Relaxed crystal structures

Cu2FeS3 (Imm2), relaxed in r2SCAN:
{"group": "Imm2", "cell": {"a": 11.027, "b": 3.66, "c": 5.289}, "sites": [["Fe", "2a", 0, 0, 0], ["Cu", "4c", 0.3304, 0, 0.0047], ["S", "2b", 0, 0.5, 0.2517], ["S", "4c", 0.1656, 0, 0.7553]]}

Fe2SiN3 (Cmc21), relaxed in r2SCAN:
{"group": "Cmc2_1", "cell": {"a": 9.551, "b": 5.426, "c": 4.91}, "sites": [["Fe", "8b", 0.172, 0.3384, 0], ["Si", "4a", 0, 0.1551, 0.5121], ["N", "8b", 0.1493, 0.3081, 0.4082], ["N", "4a", 0, 0.1411, 0.8702]]}

Fe4Co8Al3P (Pm-3m), relaxed in r2SCAN:
{"group": "Pm-3m", "cell": {"a": 5.644}, "sites": [["P", "1a", 0, 0, 0], ["Al", "3c", 0, 0.5, 0.5], ["Fe", "1b", 0.5, 0.5, 0.5], ["Fe", "3d", 0.5, 0, 0], ["Co", "8g", 0.244, 0.244, 0.244]]}

Fe4Co8Al3P (R-3m), relaxed in r2SCAN:
{"group": "R-3m", "cell": {"a": 3.994, "c": 39.07}, "sites": [["P", "3a", 0, 0, 0], ["Al", "3b", 0, 0, 0.5], ["Al", "6c", 0, 0, 0.2503], ["Fe", "6c", 0, 0, 0.1247], ["Fe", "6c", 0, 0, 0.3758], ["Co", "6c", 0, 0, 0.0595], ["Co", "6c", 0, 0, 0.1876], ["Co", "6c", 0, 0, 0.3144], ["Co", "6c", 0, 0, 0.4369]]}

Fe4Co8Al3P (P4/mmm), relaxed in r2SCAN:
{"group": "P4/mmm", "cell": {"a": 5.664, "c": 5.619}, "sites": [["Fe", "1a", 0, 0, 0], ["P", "1b", 0, 0, 0.5], ["Al", "1c", 0.5, 0.5, 0], ["Al", "2e", 0, 0.5, 0.5], ["Fe", "1d", 0.5, 0.5, 0.5], ["Fe", "2f", 0, 0.5, 0], ["Co", "8r", 0.2438, 0.2438, 0.2511]]}
